Relaxed point defects in GeS2 (P21/c)

Each is one defect in a periodic cell, named by the atoms that it adds and removes. Nearby atoms may have rearranged, and its site needn't be the most stable one. Unless it was free, the lattice is the bulk crystal's, which may come from another functional.

One Ge vacancy (Ge31S64, charge -3, atomic moments summing to 0.6 μB), loosely relaxed in r2SCAN+rVV10:
95
Lattice="6.5523 0 11.4484 6.886 0 -11.4385 0 16.1224 0" pbc="T T T"
S 7.415 5.265 -10.308
S 7.949 10.953 -9.03
Ge 5.685 4.971 -8.922
Ge 5.757 10.51 -8.913
Ge 7.965 13.041 -8.27
Ge 7.901 2.523 -8.225
S 5.692 2.853 -8.214
S 8.994 4.18 -7.225
S 8.274 0.608 -7.111
S 5.643 6.284 -7.122
S 4.968 9.884 -6.918
S 6.273 13.408 -6.865
S 4.064 2.834 -4.681
S 7.379 2.594 -4.65
S 9.25 6.434 -4.315
S 7.571 9.728 -4.26
S 5.472 15.577 -4.279
S 4.427 12.189 -4.008
S 11.159 8.164 -3.48
S 4.549 8.557 -3.523
Ge 2.37 8.098 -3.408
Ge 2.391 2.489 -3.254
Ge 5.759 3.265 -3.284
Ge 9.061 2.42 -3.222
S 7.944 13.213 -3.095
Ge 5.813 13.693 -3.085
S 5.943 5.389 -2.773
Ge 8.221 5.738 -2.576
Ge 11.078 10.14 -2.589
Ge 7.829 10.959 -2.596
Ge 4.533 10.549 -2.5
S 2.417 0.445 -2.378
Ge 4.632 0.161 -2.341
S 9.029 0.397 -2.267
Ge 11.206 16.074 -2.338
S 2.347 3.938 -1.585
S 9.042 3.861 -1.576
S 12.402 1.642 -1.452
S 5.609 1.978 -1.459
S 1.541 7.442 -1.419
S 11.558 14.215 -1.175
S 2.748 10.673 -1.134
S 9.489 10.65 -1.114
S 5.025 14.482 -1.112
S 6.141 10.87 -1.039
S 8.314 7.176 -0.881
S 7.325 6.055 0.627
S 10.693 5.47 1.036
S 8.354 1.726 1.134
S 1.857 1.867 1.228
S 3.978 5.417 1.228
S 11.92 8.626 1.414
S 7.815 14.291 1.43
S 1.16 14.402 1.403
S 5.071 8.653 1.536
S 4.441 12.238 1.604
S 11.139 12.161 1.562
S 11.096 15.689 2.238
Ge 8.807 5.703 2.256
Ge 8.887 16.053 2.316
S 4.444 15.75 2.387
Ge 2.246 16.119 2.361
Ge 2.228 5.641 2.527
Ge 5.489 10.528 2.625
S 7.711 10.868 2.568
Ge 5.788 5.141 2.657
Ge 7.622 2.458 3.151
Ge 7.778 12.979 3.221
Ge 11.129 13.665 3.184
Ge 4.416 13.699 3.261
S 5.493 2.932 3.368
S 8.899 7.619 3.45
S 2.045 7.678 3.413
Ge 11.082 8.001 3.405
Ge 4.239 8.04 3.556
S 8.933 4.127 3.875
S 8.153 0.606 4.313
S 5.229 6.344 4.552
S 4.636 9.974 4.609
S 2.688 13.444 4.645
S 6.117 13.406 4.65
S 9.444 13.418 4.625
S 3.899 2.582 6.803
S 7.225 2.712 6.811
S 8.535 6.201 6.914
S 7.747 9.758 7.084
S 5.067 15.379 7.117
S 4.24 11.836 7.314
Ge 5.53 3.028 8.238
S 7.6 13.16 8.193
Ge 5.388 13.461 8.266
Ge 7.707 5.572 8.894
Ge 7.633 11.043 8.894
S 5.521 5.127 8.961
S 5.937 10.618 10.248

One interstitial S atom (Ge32S65, charge -2), loosely relaxed in r2SCAN+rVV10:
97
Lattice="6.5523 0 11.4484 6.886 0 -11.4385 0 16.1224 0" pbc="T T T"
S 7.393 5.051 -10.424
S 8.093 9.867 -9.295
Ge 5.651 4.904 -9.092
Ge 5.875 10.349 -9.019
Ge 7.934 2.651 -8.322
S 5.682 2.826 -8.301
Ge 8.123 12.828 -8.293
S 8.832 4.429 -7.31
S 5.642 6.317 -7.347
S 8.416 0.825 -7.1
S 5.031 9.81 -6.993
S 6.482 13.681 -6.755
S 10.657 2.718 -4.672
S 3.974 2.682 -4.616
S 7.242 2.75 -4.58
S 8.567 6.18 -4.443
S 7.996 9.826 -4.307
S 5.286 15.537 -4.348
S 4.649 11.94 -4.232
Ge 2.436 8.052 -3.534
S 4.633 8.442 -3.516
Ge 9.034 8.07 -3.363
S 11.239 8.457 -3.419
S 7.924 13.273 -3.251
Ge 2.243 2.404 -3.244
Ge 8.972 2.45 -3.236
Ge 5.719 13.643 -3.249
Ge 5.581 3.08 -3.128
Ge 4.595 10.47 -2.577
Ge 11.269 10.498 -2.517
Ge 7.942 11.169 -2.533
Ge 11.221 0.062 -2.37
S 9.012 0.398 -2.353
Ge 7.777 5.573 -2.446
Ge 4.441 16.12 -2.356
S 2.24 0.381 -2.313
S 5.579 5.161 -2.338
S 2.214 3.907 -1.62
S 8.958 3.887 -1.551
S 1.585 7.454 -1.567
S 5.532 1.705 -1.382
S 12.268 1.819 -1.444
S 8.217 7.476 -1.354
S 4.866 14.232 -1.255
S 2.886 10.713 -1.168
S 11.671 14.341 -1.201
S 6.249 10.765 -1.132
S 9.585 10.791 -1.087
S 10.459 5.36 1.046
S 7.085 5.326 1.134
S 8.485 1.773 1.165
S 1.976 1.932 1.214
S 3.76 5.686 1.312
S 11.303 8.788 1.251
S 7.924 14.343 1.334
S 0.998 7.96 1.45
S 1.267 14.502 1.464
S 5.046 8.67 1.627
S 11.68 12.29 1.573
S 4.432 12.2 1.71
S 7.857 10.916 2.285
S 11.195 15.711 2.26
Ge 8.999 16.047 2.314
Ge 2.341 0.048 2.388
S 4.564 15.772 2.368
Ge 8.8 5.579 2.511
Ge 5.417 5.036 2.619
Ge 1.936 6.169 2.626
Ge 5.663 10.571 2.615
Ge 7.624 2.412 3.134
Ge 7.918 12.988 3.09
S 5.429 2.869 3.203
Ge 10.948 8.006 3.299
Ge 11.391 13.705 3.283
Ge 4.493 13.759 3.324
S 8.783 7.557 3.564
Ge 4.608 8.06 3.759
S 8.828 4.03 4.097
S 8.084 0.541 4.274
S 5.808 6.265 4.428
S 2.573 7.618 4.396
S 9.572 13.326 4.528
S 6.3 13.378 4.582
S 5.238 9.972 4.723
S 2.806 13.651 4.706
S 7.106 2.673 6.794
S 8.565 6.167 6.801
S 7.907 9.813 7.025
S 5.193 15.534 7.103
S 4.372 12.018 7.308
S 7.759 13.222 8.148
Ge 5.424 3.124 8.191
Ge 5.569 13.654 8.251
S 5.48 5.248 8.831
Ge 7.694 5.573 8.787
Ge 7.799 11.104 8.835
S 6.135 10.69 10.263

One interstitial S atom (Ge32S65, charge -1, atomic moments summing to 0.7 μB), loosely relaxed in r2SCAN+rVV10:
97
Lattice="6.5523 0 11.4484 6.886 0 -11.4385 0 16.1224 0" pbc="T T T"
S 7.377 5.325 -10.407
Ge 5.655 4.994 -9.058
Ge 5.701 10.369 -8.988
S 7.967 9.992 -8.85
S 5.724 2.879 -8.381
Ge 8.15 12.911 -8.41
Ge 7.968 2.668 -8.338
S 8.858 4.45 -7.339
S 5.645 6.376 -7.294
S 8.406 0.817 -7.131
S 4.791 9.87 -7
S 6.502 13.484 -6.848
S 10.658 2.729 -4.661
S 3.975 2.694 -4.613
S 7.251 2.768 -4.58
S 8.555 6.167 -4.429
S 5.309 15.514 -4.352
S 7.984 9.81 -4.312
S 4.619 11.947 -4.201
Ge 2.431 8.044 -3.496
S 4.628 8.431 -3.498
Ge 9.032 8.06 -3.361
S 11.237 8.446 -3.443
S 7.925 13.256 -3.257
Ge 2.246 2.408 -3.239
Ge 8.974 2.455 -3.225
Ge 5.724 13.633 -3.225
Ge 5.585 3.088 -3.13
Ge 4.592 10.457 -2.561
Ge 11.27 10.48 -2.527
Ge 7.943 11.152 -2.538
Ge 4.45 -0.001 -2.37
Ge 11.215 0.06 -2.379
S 9.008 0.397 -2.357
Ge 7.773 5.57 -2.425
S 2.248 0.371 -2.336
S 5.575 5.161 -2.318
S 2.21 3.897 -1.598
S 8.961 3.888 -1.534
S 1.57 7.441 -1.53
S 5.543 1.699 -1.394
S 12.275 1.801 -1.441
S 8.224 7.477 -1.346
S 2.875 10.694 -1.157
S 4.871 14.247 -1.243
S 11.661 14.337 -1.21
S 6.254 10.756 -1.13
S 9.589 10.77 -1.096
S 7.085 5.278 1.122
S 10.461 5.39 1.069
S 8.48 1.761 1.168
S 2.023 1.949 1.194
S 3.776 5.702 1.291
S 11.345 8.719 1.265
S 7.977 14.315 1.313
S 1.264 14.539 1.39
S 1.132 8.243 1.521
S 11.652 12.294 1.505
S 5.069 8.637 1.607
S 4.479 12.175 1.638
S 7.888 10.887 2.251
S 11.203 15.735 2.322
S 4.579 15.755 2.348
Ge 8.989 16.042 2.319
Ge 2.371 0.072 2.368
Ge 8.778 5.542 2.519
Ge 5.419 5.02 2.612
Ge 1.996 6.226 2.623
Ge 5.696 10.543 2.572
Ge 7.606 2.394 3.135
Ge 7.938 12.956 3.063
S 5.411 2.858 3.204
Ge 11.361 13.689 3.23
Ge 10.875 7.994 3.327
Ge 4.544 13.717 3.251
S 8.726 7.521 3.566
Ge 4.647 8.05 3.747
S 8.823 3.998 4.106
S 8.047 0.514 4.27
S 5.812 6.24 4.427
S 2.608 7.605 4.412
S 9.587 13.278 4.514
S 6.313 13.349 4.552
S 2.818 13.541 4.607
S 5.258 9.976 4.689
S 7.106 2.691 6.803
S 8.556 6.164 6.833
S 7.897 9.792 7.043
S 5.188 15.523 7.093
S 4.387 12.006 7.301
Ge 5.424 3.123 8.206
S 7.763 13.215 8.15
Ge 5.573 13.649 8.249
Ge 7.687 5.563 8.814
Ge 7.797 11.099 8.839
S 5.476 5.237 8.879
S 6.129 10.68 10.265

One interstitial S atom (Ge32S65, charge -3, atomic moments summing to 0.7 μB), loosely relaxed in r2SCAN+rVV10:
97
Lattice="6.5523 0 11.4484 6.886 0 -11.4385 0 16.1224 0" pbc="T T T"
S 7.327 4.933 -10.475
Ge 5.658 4.846 -9.095
Ge 5.831 10.389 -9.089
Ge 8.065 12.786 -8.31
Ge 7.941 2.586 -8.242
S 5.679 2.808 -8.187
S 5.672 6.309 -7.365
S 8.971 4.208 -7.214
S 8.331 0.667 -7.112
S 5.075 9.828 -7.025
S 9.431 7.788 -6.944
S 6.426 13.649 -6.786
S 10.695 2.77 -4.653
S 3.996 2.69 -4.592
S 7.249 2.783 -4.573
S 8.54 6.179 -4.46
S 8.005 9.843 -4.34
S 5.286 15.543 -4.334
S 4.656 11.955 -4.248
Ge 2.467 8.034 -3.577
S 4.664 8.448 -3.594
S 11.254 8.459 -3.465
Ge 9.044 8.074 -3.413
Ge 2.27 2.426 -3.215
Ge 8.992 2.491 -3.243
S 7.922 13.284 -3.225
Ge 5.719 13.646 -3.24
Ge 5.603 3.09 -3.101
Ge 4.615 10.457 -2.615
Ge 11.291 10.495 -2.556
Ge 7.95 11.16 -2.552
Ge 11.245 0.083 -2.38
S 9.038 0.422 -2.394
Ge 7.788 5.594 -2.437
Ge 4.448 0.006 -2.338
S 2.251 0.388 -2.313
S 5.593 5.162 -2.285
S 2.274 3.918 -1.586
S 1.671 7.478 -1.579
S 8.957 3.901 -1.533
S 5.539 1.704 -1.358
S 12.284 1.818 -1.41
S 8.255 7.505 -1.375
S 2.913 10.689 -1.195
S 6.26 10.735 -1.155
S 4.861 14.233 -1.245
S 11.679 14.359 -1.211
S 9.609 10.797 -1.122
S 10.436 5.35 1.097
S 8.453 1.792 1.17
S 1.92 1.889 1.24
S 7.084 5.361 1.186
S 11.239 8.79 1.239
S 1.021 8.031 1.34
S 7.908 14.363 1.33
S 3.72 5.665 1.37
S 1.256 14.427 1.421
S 11.485 12.286 1.539
S 5.047 8.642 1.648
S 4.464 12.187 1.664
S 1.154 9.955 1.992
S 7.876 10.933 2.237
S 11.153 15.73 2.282
S 4.516 15.753 2.35
Ge 8.964 16.072 2.317
Ge 2.28 16.115 2.362
Ge 5.38 5.065 2.645
Ge 8.793 5.596 2.565
Ge 5.684 10.552 2.578
Ge 1.823 6.159 2.728
Ge 7.608 2.443 3.148
Ge 7.907 12.988 3.075
S 5.428 2.89 3.246
Ge 10.982 8.008 3.299
Ge 4.464 13.733 3.282
Ge 11.34 13.699 3.252
S 8.814 7.569 3.633
Ge 4.564 8.099 3.814
S 8.855 4.017 4.125
S 8.056 0.556 4.28
S 5.771 6.292 4.459
S 9.54 13.344 4.527
S 6.275 13.381 4.543
S 5.314 10.021 4.702
S 2.788 13.57 4.674
S 7.127 2.715 6.835
S 8.583 6.13 6.803
S 7.933 9.805 6.995
S 5.237 15.548 7.1
S 4.403 12.038 7.284
Ge 5.444 3.147 8.238
S 7.783 13.211 8.155
Ge 5.594 13.664 8.249
Ge 7.75 5.583 8.825
Ge 7.817 11.081 8.82
S 5.537 5.26 8.891
S 6.143 10.682 10.24

One interstitial Ge atom (Ge33S64, charge +4), loosely relaxed in r2SCAN+rVV10:
97
Lattice="6.5523 0 11.4484 6.886 0 -11.4385 0 16.1224 0" pbc="T T T"
S 7.371 5.485 -10.337
S 8.054 10.907 -9.196
Ge 5.839 10.462 -8.998
Ge 5.501 4.791 -8.937
S 5.695 2.662 -8.425
Ge 7.931 12.953 -8.438
Ge 7.917 2.504 -8.276
S 5.753 6.184 -7.258
S 8.926 4.198 -7.207
S 8.374 0.783 -6.959
S 5.167 9.783 -6.968
S 6.409 13.332 -6.876
S 10.649 2.726 -4.559
S 3.946 2.753 -4.574
S 7.235 2.685 -4.538
S 8.648 6.233 -4.507
S 7.975 9.815 -4.338
S 5.249 15.554 -4.26
S 4.578 12.002 -4.166
Ge 2.301 8.219 -3.494
S 4.504 8.443 -3.516
S 11.288 8.496 -3.505
Ge 9.093 8.118 -3.388
Ge 2.234 2.324 -3.268
S 7.891 13.29 -3.232
Ge 8.944 2.407 -3.147
Ge 5.599 3.126 -3.097
Ge 5.694 13.652 -3.147
Ge 4.566 10.477 -2.562
Ge 11.276 10.533 -2.582
Ge 7.932 11.164 -2.567
Ge 7.855 5.61 -2.513
S 5.644 5.239 -2.419
Ge 4.461 0.028 -2.262
Ge 11.156 16.118 -2.306
S 2.221 0.446 -2.162
S 8.958 0.379 -2.244
S 2.432 4.229 -1.816
S 8.927 3.91 -1.522
S 1.415 7.665 -1.47
S 8.299 7.476 -1.383
S 12.24 1.733 -1.33
S 5.462 1.81 -1.312
S 2.847 10.75 -1.169
S 6.257 10.706 -1.159
S 11.651 14.269 -1.193
S 9.585 10.746 -1.148
S 4.865 14.286 -1.145
Ge 2.093 3.968 0.353
S 1.901 1.963 1.123
S 10.505 5.314 1.054
S 8.501 1.731 1.208
S 3.687 5.435 1.205
S 7.07 5.412 1.172
S 11.936 8.585 1.312
S 5.224 8.587 1.409
S 4.601 12.139 1.509
S 11.248 12.155 1.55
S 7.858 14.279 1.455
S 1.22 14.598 1.493
S 11.161 15.645 2.286
S 7.945 10.807 2.408
S 4.611 15.729 2.425
Ge 8.958 15.998 2.378
Ge 8.832 5.618 2.536
Ge 5.755 10.474 2.499
Ge 5.535 4.878 2.666
Ge 2.01 5.864 2.794
Ge 4.754 13.601 3.124
Ge 2.504 15.531 3.075
Ge 7.736 2.377 3.192
Ge 7.959 12.89 3.192
Ge 11.216 13.622 3.217
S 5.499 2.797 3.315
Ge 11.166 7.973 3.323
Ge 4.381 8.101 3.41
S 8.967 7.61 3.508
S 2.108 7.908 3.492
S 8.825 4.097 4.142
S 8.137 0.539 4.371
S 5.166 6.214 4.382
S 2.781 13.63 4.401
S 4.919 9.925 4.522
S 6.261 13.18 4.646
S 9.55 13.343 4.654
S 7.067 2.855 6.923
S 8.234 6.329 6.867
S 7.798 9.941 7.026
S 5.104 15.58 7.126
S 4.366 12.056 7.244
S 7.756 13.34 8.119
Ge 5.552 13.681 8.227
Ge 5.362 3.07 8.361
Ge 7.365 5.893 8.837
Ge 7.779 11.242 8.839
S 5.35 5.146 9.26
S 6.087 10.853 10.243

One interstitial Ge atom (Ge33S64, charge +2), loosely relaxed in r2SCAN+rVV10:
97
Lattice="6.5523 0 11.4484 6.886 0 -11.4385 0 16.1224 0" pbc="T T T"
S 7.427 5.382 -10.219
S 8.05 10.939 -9.112
Ge 5.847 10.544 -8.994
Ge 5.733 4.999 -8.816
Ge 8.056 13.028 -8.365
Ge 7.955 2.505 -8.202
S 5.764 2.904 -8.067
S 9.127 4.134 -7.213
S 8.396 0.589 -7.12
S 5.697 6.378 -7.075
S 5.087 9.948 -6.982
S 6.422 13.389 -6.882
S 3.935 2.575 -4.469
S 7.228 2.682 -4.495
S 10.645 2.683 -4.535
S 8.45 6.215 -4.505
S 7.821 9.829 -4.341
S 4.58 11.811 -4.304
S 5.132 15.507 -4.35
S 11.14 8.468 -3.546
Ge 2.222 8.048 -3.37
Ge 8.945 8.078 -3.408
S 4.45 8.365 -3.422
Ge 5.477 13.576 -3.336
Ge 8.949 2.437 -3.119
Ge 2.176 2.461 -3.097
Ge 5.578 3.032 -3.042
S 7.674 13.31 -2.914
Ge 4.39 10.403 -2.596
Ge 11.186 10.481 -2.591
Ge 7.87 11.108 -2.563
Ge 7.736 5.577 -2.473
Ge 4.327 0.054 -2.356
Ge 11.162 0.046 -2.299
S 5.552 5.115 -2.28
S 2.15 0.407 -2.182
S 8.967 0.421 -2.162
S 2.197 3.955 -1.472
S 8.941 3.958 -1.508
S 1.416 7.503 -1.359
S 8.161 7.493 -1.393
S 4.411 14.062 -1.376
S 5.556 1.586 -1.31
S 12.283 1.733 -1.34
S 2.753 10.812 -1.175
S 11.599 14.277 -1.203
S 6.131 10.616 -1.147
S 9.498 10.723 -1.127
Ge 6.324 12.934 -0.062
S 1.836 1.893 1.215
S 3.94 5.43 1.203
S 7.256 5.371 1.206
S 10.651 5.403 1.184
S 8.701 1.995 1.325
S 1.211 14.407 1.335
S 5.227 8.627 1.407
S 11.953 8.658 1.361
S 8.078 14.584 1.44
S 4.457 12.189 1.506
S 11.279 12.25 1.513
S 7.823 11.126 2.096
S 4.507 15.767 2.179
Ge 2.276 0.014 2.302
S 11.354 15.785 2.356
Ge 9.192 0.167 2.465
Ge 5.702 10.498 2.483
Ge 5.583 5.003 2.634
Ge 2.232 5.66 2.619
Ge 8.951 5.697 2.594
Ge 7.929 13.139 3.121
Ge 11.276 13.71 3.177
Ge 4.519 13.788 3.154
Ge 7.819 2.577 3.309
S 5.614 2.901 3.366
Ge 4.448 8.042 3.449
Ge 11.16 8.066 3.379
S 8.955 7.746 3.478
S 2.252 7.697 3.558
S 8.943 4.244 4.271
S 8.278 0.685 4.429
S 5.574 6.365 4.401
S 4.958 9.974 4.494
S 2.832 13.391 4.514
S 6.221 13.423 4.516
S 9.557 13.406 4.577
S 7.071 2.768 6.927
S 8.34 6.176 6.987
S 7.764 9.785 7.077
S 5.038 15.56 7.117
S 4.255 12.022 7.261
S 7.64 13.248 8.054
Ge 5.447 13.667 8.216
Ge 5.381 3.114 8.355
Ge 7.65 11.163 8.809
Ge 7.561 5.591 9.007
S 5.372 5.2 9.12
S 5.997 10.748 10.241

One interstitial Ge atom (Ge33S64, charge +3, atomic moments summing to 0.7 μB), loosely relaxed in r2SCAN+rVV10:
97
Lattice="6.5523 0 11.4484 6.886 0 -11.4385 0 16.1224 0" pbc="T T T"
S 7.344 5.536 -10.249
S 8.031 10.862 -9.082
Ge 5.56 4.898 -8.867
Ge 5.808 10.477 -8.928
Ge 7.932 12.937 -8.395
S 5.688 2.763 -8.318
Ge 7.89 2.439 -8.226
S 8.996 4.139 -7.259
S 5.66 6.232 -7.116
S 8.311 0.713 -6.894
S 5.073 9.846 -6.909
S 6.395 13.345 -6.846
S 3.994 2.687 -4.7
S 7.272 2.702 -4.575
S 10.663 2.716 -4.585
S 8.657 6.238 -4.545
S 7.979 9.832 -4.349
S 5.298 15.551 -4.286
S 4.571 12.022 -4.149
Ge 2.313 8.194 -3.508
S 4.515 8.463 -3.543
S 11.284 8.483 -3.495
Ge 2.259 2.349 -3.38
Ge 9.085 8.116 -3.416
Ge 8.964 2.42 -3.167
Ge 5.59 3.127 -3.185
S 7.901 13.277 -3.21
Ge 5.708 13.663 -3.144
Ge 7.848 5.607 -2.56
Ge 4.558 10.48 -2.562
Ge 11.269 10.508 -2.551
Ge 7.933 11.149 -2.555
S 5.638 5.238 -2.499
Ge 4.445 0.048 -2.32
Ge 11.161 0.01 -2.311
S 2.215 0.446 -2.29
S 8.964 0.394 -2.254
S 2.488 4.177 -1.955
S 8.942 3.933 -1.551
S 1.467 7.575 -1.495
S 12.265 1.745 -1.369
S 5.448 1.834 -1.381
S 8.265 7.477 -1.424
S 2.843 10.718 -1.157
S 6.248 10.705 -1.157
S 4.851 14.323 -1.166
S 11.628 14.283 -1.179
S 9.575 10.725 -1.123
Ge 2.126 3.811 0.358
S 10.548 5.361 1.1
S 1.811 1.708 1.243
S 8.503 1.748 1.199
S 7.113 5.417 1.158
S 3.771 5.476 1.214
S 11.903 8.597 1.404
S 5.218 8.593 1.457
S 4.585 12.146 1.515
S 7.844 14.304 1.454
S 1.152 14.537 1.49
S 11.273 12.187 1.574
S 11.153 15.677 2.318
S 7.933 10.836 2.412
S 4.558 15.731 2.39
Ge 8.947 16.024 2.379
Ge 8.848 5.641 2.539
Ge 5.739 10.492 2.521
Ge 5.539 4.938 2.643
Ge 2.082 5.829 2.759
Ge 2.427 15.606 2.989
Ge 4.694 13.622 3.13
Ge 7.71 2.414 3.172
Ge 7.931 12.919 3.194
Ge 11.21 13.651 3.244
S 5.488 2.83 3.262
Ge 11.114 7.999 3.416
S 8.912 7.641 3.513
Ge 4.423 8.088 3.481
S 2.171 7.838 3.594
S 8.83 4.106 4.132
S 8.098 0.567 4.353
S 5.324 6.245 4.415
S 2.758 13.658 4.411
S 4.938 9.95 4.553
S 6.228 13.219 4.637
S 9.524 13.361 4.658
S 7.061 2.817 6.825
S 8.277 6.342 6.798
S 7.786 9.924 7.045
S 5.106 15.554 7.131
S 4.363 12.036 7.276
S 7.743 13.317 8.165
Ge 5.401 3.071 8.309
Ge 5.54 13.667 8.255
Ge 7.47 5.791 8.78
Ge 7.764 11.21 8.865
S 5.406 5.148 9.177
S 6.083 10.804 10.277

One interstitial Ge atom (Ge33S64, charge +1, atomic moments summing to 0.6 μB), loosely relaxed in r2SCAN+rVV10:
97
Lattice="6.5523 0 11.4484 6.886 0 -11.4385 0 16.1224 0" pbc="T T T"
S 7.354 5.398 -10.273
S 8.021 10.923 -9.047
Ge 5.676 4.986 -8.858
Ge 5.818 10.543 -8.936
Ge 8.05 13.024 -8.329
Ge 7.908 2.484 -8.248
S 5.709 2.876 -8.152
S 9.046 4.138 -7.259
S 8.346 0.59 -7.133
S 5.63 6.335 -7.087
S 5.034 9.927 -6.935
S 6.42 13.396 -6.849
S 7.182 2.704 -4.563
S 10.594 2.69 -4.577
S 3.878 2.782 -4.589
S 8.621 6.19 -4.531
S 7.996 9.776 -4.367
S 5.19 15.522 -4.269
S 4.647 11.9 -4.199
S 4.424 8.399 -3.567
S 11.305 8.477 -3.522
Ge 9.118 8.04 -3.413
Ge 2.203 8.111 -3.439
Ge 8.883 2.407 -3.18
Ge 2.142 2.555 -3.206
Ge 5.59 13.639 -3.184
Ge 5.516 3.148 -3.137
S 7.793 13.222 -2.865
Ge 4.49 10.383 -2.596
Ge 11.288 10.49 -2.559
Ge 7.943 11.018 -2.556
Ge 7.807 5.575 -2.526
S 2.072 0.51 -2.356
S 5.601 5.265 -2.437
Ge 4.279 0.102 -2.286
Ge 11.136 0.067 -2.31
S 8.925 0.379 -2.251
S 2.167 4.037 -1.558
S 8.897 3.896 -1.54
S 5.433 1.816 -1.367
S 12.195 1.798 -1.363
S 8.332 7.44 -1.406
S 1.42 7.555 -1.419
S 6.249 10.352 -1.185
S 2.846 10.748 -1.162
S 4.723 14.061 -1.16
S 11.614 14.328 -1.172
S 9.582 10.661 -1.109
Ge 6.404 12.757 -0.114
S 10.59 5.401 1.149
S 1.829 1.86 1.187
S 3.874 5.402 1.155
S 7.188 5.394 1.164
S 8.653 1.916 1.307
S 11.933 8.664 1.397
S 1.211 14.377 1.351
S 5.251 8.618 1.481
S 8.049 14.488 1.479
S 4.541 12.123 1.587
S 11.235 12.237 1.577
S 4.496 15.736 2.226
Ge 2.27 16.115 2.307
S 11.313 15.773 2.371
Ge 9.133 0.1 2.485
S 7.906 10.961 2.454
Ge 5.518 4.976 2.586
Ge 2.164 5.65 2.563
Ge 8.885 5.689 2.553
Ge 5.733 10.459 2.623
Ge 7.942 13.076 3.2
Ge 11.262 13.715 3.229
Ge 4.531 13.75 3.198
Ge 7.769 2.544 3.275
S 5.56 2.865 3.289
Ge 11.117 8.055 3.4
S 2.184 7.681 3.504
S 8.91 7.727 3.464
Ge 4.384 8.011 3.47
S 8.863 4.24 4.226
S 8.244 0.691 4.444
S 5.474 6.291 4.388
S 4.867 9.897 4.586
S 2.823 13.391 4.553
S 6.221 13.417 4.583
S 9.558 13.467 4.653
S 6.994 2.888 6.86
S 8.236 6.264 6.91
S 7.77 9.894 7.066
S 5.085 15.573 7.136
S 4.358 12.044 7.304
S 7.726 13.313 8.158
Ge 5.318 3.158 8.314
Ge 5.519 13.704 8.27
Ge 7.505 5.654 8.943
Ge 7.744 11.207 8.853
S 5.315 5.246 9.094
S 6.082 10.802 10.286

S in place of one Ge atom (Ge31S65, charge +2), loosely relaxed in r2SCAN+rVV10:
96
Lattice="6.5523 0 11.4484 6.886 0 -11.4385 0 16.1224 0" pbc="T T T"
S 7.382 5.348 -10.277
S 8.028 10.969 -9.04
Ge 5.839 10.554 -8.903
Ge 5.716 4.978 -8.837
Ge 8.029 13.069 -8.296
Ge 7.941 2.518 -8.189
S 5.741 2.889 -8.088
S 9.125 4.193 -7.265
S 8.375 0.647 -7.054
S 5.67 6.319 -7.061
S 5.076 9.924 -6.891
S 6.347 13.415 -6.865
S 3.988 2.672 -4.628
S 10.718 2.715 -4.594
S 7.35 3.052 -4.565
S 8.703 6.344 -4.424
S 5.398 15.545 -4.338
S 7.977 9.55 -4.189
S 4.525 12.01 -4.196
S 4.411 8.496 -3.606
Ge 2.23 8.036 -3.414
S 11.028 8.377 -3.367
S 7.911 13.097 -3.385
S 9.014 8.025 -3.292
Ge 2.29 2.367 -3.195
Ge 9.007 2.427 -3.212
Ge 5.574 3.119 -3.169
Ge 5.713 13.642 -3.228
Ge 4.426 10.482 -2.604
Ge 7.77 5.445 -2.481
S 8.899 0.383 -2.371
S 5.591 5.253 -2.414
Ge 11.165 10.552 -2.415
Ge 7.835 11.127 -2.421
Ge 11.105 16.099 -2.367
Ge 4.561 0.034 -2.341
S 2.355 0.339 -2.278
S 2.335 3.862 -1.556
S 9.057 3.934 -1.536
S 12.232 1.644 -1.378
S 5.637 1.781 -1.41
S 1.545 7.407 -1.379
S 8.261 7.457 -1.424
S 2.755 10.724 -1.161
S 6.117 10.657 -1.151
S 11.48 14.217 -1.234
S 5.024 14.29 -1.209
S 9.455 10.622 -1.002
S 3.881 5.474 1.082
S 7.258 5.48 1.086
S 8.615 1.847 1.152
S 1.837 1.891 1.25
S 10.636 5.394 1.161
S 11.973 8.65 1.447
S 5.179 8.706 1.39
S 1.177 14.449 1.407
S 7.901 14.388 1.384
S 4.476 12.231 1.553
S 11.206 12.191 1.581
S 11.209 15.737 2.263
S 4.485 15.77 2.278
Ge 9.011 16.107 2.312
Ge 2.286 0.025 2.377
S 7.819 10.945 2.441
Ge 5.543 5.035 2.478
Ge 2.196 5.68 2.533
Ge 8.924 5.687 2.549
Ge 5.62 10.577 2.53
Ge 7.748 2.495 3.111
S 5.553 2.904 3.091
Ge 7.852 13.054 3.16
Ge 4.481 13.738 3.184
Ge 11.198 13.715 3.196
Ge 4.392 8.062 3.383
Ge 11.154 8.052 3.445
S 2.193 7.702 3.467
S 8.948 7.702 3.501
S 8.829 4.161 4.144
S 8.14 0.632 4.274
S 5.519 6.34 4.28
S 4.821 9.923 4.523
S 6.166 13.413 4.585
S 2.775 13.475 4.593
S 9.484 13.483 4.602
S 7.124 2.626 6.886
S 8.385 6.152 6.931
S 7.562 9.699 7.133
S 5.032 15.469 7.077
S 4.266 11.884 7.294
S 7.615 13.196 8.151
Ge 5.429 13.608 8.221
Ge 5.469 3.023 8.32
Ge 7.645 11.097 8.863
Ge 7.694 5.507 8.965
S 5.507 5.095 9.13
S 6.005 10.672 10.345
